Relaxed surfaces of Ag2AlBO4 (I-4)

Miller indices refer to the conventional cell with roughly a = 4.9 Å, c = 7.5 Å. A slab's termination, or an adsorbate's site, needn't be the most stable one. Unless it was free, the lattice is the bulk crystal's, which may come from another functional.

A (001) slab with AgBO2 beyond the crystal's formula (7 Ag, 3 Al, 4 B and 14 O atoms), relaxed in r2SCAN:
28
Lattice="4.837 0 0 0 4.837 0 0 0 27.2438" pbc="T T F"
O 4.432 3.968 7.828
Ag 2.254 4.684 7.836
B 4.797 2.814 8.425
O 1.314 2.498 8.554
O 3.904 1.928 9.018
Ag 0.078 0.037 9.945
Al 2.444 2.339 9.877
O 1.859 1.063 10.947
O 2.913 3.72 10.876
Ag 4.824 2.455 11.767
B 2.415 4.793 11.761
O 3.521 0.497 12.59
O 1.35 4.244 12.641
Ag 2.475 2.382 13.623
Al 0.008 4.819 13.623
O 0.564 1.342 14.589
O 4.311 3.512 14.671
B 0.024 2.398 15.484
Ag 2.358 4.797 15.476
O 3.759 1.831 16.3
O 1.101 2.888 16.366
Ag 4.786 0.059 17.308
Al 2.48 2.417 17.367
O 2.895 3.874 18.229
O 2.317 1.283 18.687
B 2.007 4.765 18.82
Ag 0.132 2.226 19.405
O 0.855 4.397 19.42

A (001) slab with AgAlB2O6 beyond the crystal's formula (5 Ag, 3 Al, 4 B and 14 O atoms), relaxed in r2SCAN:
26
Lattice="4.837 0 0 0 4.837 0 0 0 27.2438" pbc="T T F"
O 4.019 3.8 8.188
B 4.681 2.72 8.604
O 1.21 2.751 8.819
O 3.929 1.663 9.076
Ag 0.475 0.051 9.404
Al 2.494 2.298 9.92
O 1.836 0.922 10.835
O 2.947 3.576 11.009
Ag 0.059 2.412 11.833
B 2.416 4.713 11.76
O 3.483 0.506 12.563
O 1.317 4.247 12.651
Ag 2.46 2.363 13.612
Al 4.8 4.825 13.616
O 0.506 1.364 14.57
O 4.244 3.529 14.677
Ag 2.352 0.071 15.399
B 0.044 2.459 15.47
O 1.182 2.982 16.221
O 3.837 1.87 16.394
Al 2.459 2.523 17.309
Ag 4.702 0.503 17.825
O 3.091 3.956 18.16
O 2.002 1.238 18.406
B 2.033 4.709 18.627
O 0.952 4.049 19.046

A (001) slab with AgAlB2O6 beyond the crystal's formula (5 Ag, 3 Al, 4 B and 14 O atoms, net moment 2 μB), relaxed in r2SCAN:
26
Lattice="4.837 0 0 0 4.837 0 0 0 27.2438" pbc="T T F"
O 4.097 3.819 8.073
B 4.69 2.729 8.581
O 1.218 2.757 8.841
O 3.931 1.698 9.092
Ag 0.509 0.052 9.35
Al 2.496 2.287 9.944
O 1.831 0.909 10.832
O 2.959 3.579 11.007
Ag 0.063 2.396 11.833
B 2.416 4.705 11.761
O 3.479 0.503 12.568
O 1.316 4.236 12.648
Ag 2.455 2.356 13.612
Al 4.799 4.814 13.616
O 0.508 1.35 14.575
O 4.239 3.512 14.669
Ag 2.358 0.066 15.4
B 0.041 2.448 15.469
O 1.169 2.985 16.223
O 3.84 1.855 16.397
Al 2.459 2.514 17.285
Ag 4.69 0.526 17.878
O 3.046 3.946 18.145
O 1.986 1.234 18.384
B 2.013 4.707 18.651
O 0.923 4.118 19.16

A (100) slab (6 Ag, 3 Al, 3 B and 12 O atoms), relaxed in r2SCAN with the first 10 atoms held:
24
Lattice="4.837 0 0 0 7.4273 0 0 0 21.9094" pbc="T T F"
O 2.971 6.422 9.619
O 4.285 2.708 9.872
O 1.082 1.005 10.403
Al 2.419 0 10.955
B 0 1.857 10.955
Ag 2.419 3.714 10.955
Ag 0 5.571 10.955
O 3.755 1.005 11.507
O 0.552 2.708 12.037
O 1.866 6.422 12.291
Ag 2.572 2.242 7.299
O 0.373 2.429 7.291
O 3.446 4.643 8.078
Ag 4.577 0.551 8.426
Al 0.015 3.642 8.492
B 2.559 5.303 8.864
O 1.246 4.869 8.983
O 3.591 4.869 12.926
B 2.278 5.303 13.046
Al 4.822 3.642 13.418
Ag 0.26 0.551 13.484
O 1.391 4.643 13.832
Ag 2.265 2.242 14.61
O 4.464 2.429 14.618

A (100) slab (6 Ag, 3 Al, 3 B and 12 O atoms), relaxed in r2SCAN with the first 14 atoms held:
24
Lattice="4.837 0 0 0 7.4273 0 0 0 21.9094" pbc="T T F"
Ag 2.572 2.242 6.049
O 0.373 2.429 6.041
O 3.446 4.643 6.828
Ag 4.577 0.551 7.176
Al 0.015 3.642 7.242
B 2.559 5.303 7.614
O 1.246 4.869 7.733
O 2.971 6.422 8.369
O 4.285 2.708 8.622
O 1.082 1.005 9.153
Al 2.419 0 9.705
B 0 1.857 9.705
Ag 2.419 3.714 9.705
Ag 0 5.571 9.705
O 3.779 0.977 10.27
O 0.574 2.805 10.701
O 1.889 6.406 11.108
O 3.647 4.88 11.712
B 2.328 5.283 11.839
Ag 0.352 0.511 12.223
Al 0.036 3.632 12.156
O 1.457 4.589 12.614
Ag 2.33 2.2 13.307
O 4.529 2.367 13.306

A (100) slab with OH added as an adsorbate (12 Ag, 6 Al, 6 B, 1 H and 25 O atoms, net moment 1 μB), relaxed in r2SCAN with the first 28 atoms held:
50
Lattice="4.837 7.4273 0 -4.837 7.4273 0 0 0 21.9094" pbc="T T F"
O 0.373 2.429 6.041
Ag -2.265 9.669 6.049
Ag 2.572 9.669 6.049
O 0.373 9.857 6.041
O -1.391 4.643 6.828
O -1.391 12.07 6.828
Ag -0.26 0.551 7.176
Al 0.015 3.642 7.242
Ag -0.26 7.978 7.176
Al 0.015 11.069 7.242
B -2.278 5.303 7.614
B 2.559 5.303 7.614
O 1.246 4.869 7.733
O 1.246 12.296 7.733
O -1.866 6.422 8.369
O 2.971 6.422 8.369
O -0.552 2.708 8.622
O -0.552 10.136 8.622
O -3.755 8.433 9.153
O 1.082 8.433 9.153
B 0 1.857 9.705
Ag -2.419 3.714 9.705
Ag 2.419 3.714 9.705
Ag 0 5.571 9.705
Al -2.419 7.427 9.705
Al 2.419 7.427 9.705
B 0 9.284 9.705
Ag 0 12.998 9.705
O -1.043 8.384 10.311
O 3.779 8.4 10.263
O 0.562 2.786 10.711
O 0.546 10.213 10.724
O 1.836 6.417 11.047
O -2.909 6.37 11.075
O -1.265 4.766 11.726
O -1.236 12.346 11.667
B -2.562 5.232 11.847
B 2.276 5.322 11.808
Ag -4.583 7.741 12.135
Al -0.04 11.076 12.147
Al 0.042 3.629 12.164
Ag 0.053 8.011 12.187
O 1.406 4.654 12.583
O 1.346 12.052 12.613
O -0.687 9.826 13.205
O -0.075 2.396 13.406
Ag -2.746 9.578 13.444
Ag 2.979 8.829 13.665
O 1.183 7.829 13.938
H 0.663 8.428 14.494

A (100) slab with OH added as an adsorbate (12 Ag, 6 Al, 6 B, 1 H and 25 O atoms, net moment 1 μB), relaxed in r2SCAN with the first 28 atoms held:
50
Lattice="4.837 7.4273 0 -4.837 7.4273 0 0 0 21.9094" pbc="T T F"
O 0.373 2.429 6.041
Ag -2.265 9.669 6.049
Ag 2.572 9.669 6.049
O 0.373 9.857 6.041
O -1.391 4.643 6.828
O -1.391 12.07 6.828
Ag -0.26 0.551 7.176
Al 0.015 3.642 7.242
Ag -0.26 7.978 7.176
Al 0.015 11.069 7.242
B -2.278 5.303 7.614
B 2.559 5.303 7.614
O 1.246 4.869 7.733
O 1.246 12.296 7.733
O -1.866 6.422 8.369
O 2.971 6.422 8.369
O -0.552 2.708 8.622
O -0.552 10.136 8.622
O -3.755 8.433 9.153
O 1.082 8.433 9.153
B 0 1.857 9.705
Ag -2.419 3.714 9.705
Ag 2.419 3.714 9.705
Ag 0 5.571 9.705
Al -2.419 7.427 9.705
Al 2.419 7.427 9.705
B 0 9.284 9.705
Ag 0 12.998 9.705
O -1.066 8.403 10.258
O 3.794 8.391 10.32
O 0.556 2.797 10.715
O 0.559 10.223 10.722
O 1.934 6.283 11.01
O -2.976 6.383 11.011
O -1.164 4.982 11.716
B 2.341 5.234 11.821
B -2.499 5.349 11.823
O -1.176 12.256 11.785
Al -0.03 3.656 12.134
Ag 0.179 0.594 12.183
Al 0.126 11.09 12.19
Ag -0.673 8.042 12.475
O 1.444 4.551 12.624
O 1.484 12.119 12.623
O -0.624 2.393 13.202
O -2.96 7.957 13.484
Ag 2.13 9.642 13.498
O -0.048 9.952 13.507
Ag -2.383 10.141 13.656
H -3.143 7.509 14.317

A (100) slab (12 Ag, 6 Al, 6 B and 24 O atoms), relaxed in r2SCAN with the first 28 atoms held:
48
Lattice="4.837 7.4273 0 -4.837 7.4273 0 0 0 21.9094" pbc="T T F"
O 0.373 2.429 6.041
Ag -2.265 9.669 6.049
Ag 2.572 9.669 6.049
O 0.373 9.857 6.041
O -1.391 4.643 6.828
O -1.391 12.07 6.828
Ag -0.26 0.551 7.176
Al 0.015 3.642 7.242
Ag -0.26 7.978 7.176
Al 0.015 11.069 7.242
B -2.278 5.303 7.614
B 2.559 5.303 7.614
O 1.246 4.869 7.733
O 1.246 12.296 7.733
O -1.866 6.422 8.369
O 2.971 6.422 8.369
O -0.552 2.708 8.622
O -0.552 10.136 8.622
O -3.755 8.433 9.153
O 1.082 8.433 9.153
B 0 1.857 9.705
Ag -2.419 3.714 9.705
Ag 2.419 3.714 9.705
Ag 0 5.571 9.705
Al -2.419 7.427 9.705
Al 2.419 7.427 9.705
B 0 9.284 9.705
Ag 0 12.998 9.705
O -1.061 8.4 10.251
O 3.765 8.425 10.295
O 0.578 2.822 10.68
O 0.583 10.199 10.737
O -2.928 6.366 11.092
O 1.885 6.448 11.102
O -1.195 4.834 11.731
O -1.197 12.335 11.675
B -2.519 5.231 11.841
B 2.328 5.329 11.83
Al 0.101 3.642 12.162
Ag -4.403 7.831 12.238
Al -0.033 11.038 12.189
Ag 0.134 7.928 12.303
Ag 2.575 9.363 12.353
O 1.45 4.673 12.618
O 1.426 11.969 12.587
O -0.16 2.322 13.278
O -0.585 9.798 13.259
Ag -2.684 9.6 13.469

A (100) slab with OH added as an adsorbate (12 Ag, 6 Al, 6 B, 1 H and 25 O atoms, net moment 1 μB), relaxed in HSE06+D4 with the first 28 atoms held:
50
Lattice="4.837 7.4273 0 -4.837 7.4273 0 0 0 21.9094" pbc="T T F"
O 0.373 2.429 6.041
Ag -2.265 9.669 6.049
Ag 2.572 9.669 6.049
O 0.373 9.857 6.041
O -1.391 4.643 6.828
O -1.391 12.07 6.828
Ag -0.26 0.551 7.176
Al 0.015 3.642 7.242
Ag -0.26 7.978 7.176
Al 0.015 11.069 7.242
B -2.278 5.303 7.614
B 2.559 5.303 7.614
O 1.246 4.869 7.733
O 1.246 12.296 7.733
O -1.866 6.422 8.369
O 2.971 6.422 8.369
O -0.552 2.708 8.622
O -0.552 10.136 8.622
O -3.755 8.433 9.153
O 1.082 8.433 9.153
B 0 1.857 9.705
Ag -2.419 3.714 9.705
Ag 2.419 3.714 9.705
Ag 0 5.571 9.705
Al -2.419 7.427 9.705
Al 2.419 7.427 9.705
B 0 9.284 9.705
Ag 0 12.998 9.705
O -1.041 8.384 10.312
O 3.777 8.401 10.256
O 0.563 2.78 10.702
O 0.543 10.211 10.717
O 1.835 6.417 11.034
O -2.911 6.375 11.068
O -1.251 12.338 11.64
O -1.281 4.754 11.693
B -2.569 5.234 11.824
B 2.266 5.321 11.782
Al 0.029 3.625 12.14
Ag -4.614 7.763 12.116
Al -0.047 11.088 12.122
Ag 0.007 8.058 12.2
O 1.391 4.656 12.55
O 1.339 12.058 12.589
O -0.702 9.859 13.192
O -0.106 2.402 13.377
Ag -2.768 9.63 13.518
Ag 2.914 8.904 13.673
O 1.102 7.914 13.945
H 0.577 8.539 14.459

A (100) slab (12 Ag, 6 Al, 6 B and 24 O atoms), relaxed in HSE06+D4 with the first 28 atoms held:
48
Lattice="4.837 7.4273 0 -4.837 7.4273 0 0 0 21.9094" pbc="T T F"
O 0.373 2.429 6.041
Ag -2.265 9.669 6.049
Ag 2.572 9.669 6.049
O 0.373 9.857 6.041
O -1.391 4.643 6.828
O -1.391 12.07 6.828
Ag -0.26 0.551 7.176
Al 0.015 3.642 7.242
Ag -0.26 7.978 7.176
Al 0.015 11.069 7.242
B -2.278 5.303 7.614
B 2.559 5.303 7.614
O 1.246 4.869 7.733
O 1.246 12.296 7.733
O -1.866 6.422 8.369
O 2.971 6.422 8.369
O -0.552 2.708 8.622
O -0.552 10.136 8.622
O -3.755 8.433 9.153
O 1.082 8.433 9.153
B 0 1.857 9.705
Ag -2.419 3.714 9.705
Ag 2.419 3.714 9.705
Ag 0 5.571 9.705
Al -2.419 7.427 9.705
Al 2.419 7.427 9.705
B 0 9.284 9.705
Ag 0 12.998 9.705
O -1.062 8.398 10.242
O 3.764 8.424 10.286
O 0.576 2.816 10.67
O 0.578 10.184 10.745
O -2.932 6.375 11.083
O 1.882 6.436 11.069
O -1.222 12.32 11.638
O -1.224 4.821 11.698
B -2.538 5.236 11.819
B 2.309 5.326 11.795
Al 0.08 3.641 12.135
Ag -4.426 7.842 12.232
Al -0.056 11.048 12.175
Ag -0.082 7.931 12.331
Ag 2.536 9.382 12.298
O 1.426 4.68 12.583
O 1.402 11.985 12.562
O -0.197 2.335 13.252
O -0.626 9.86 13.278
Ag -2.723 9.681 13.529
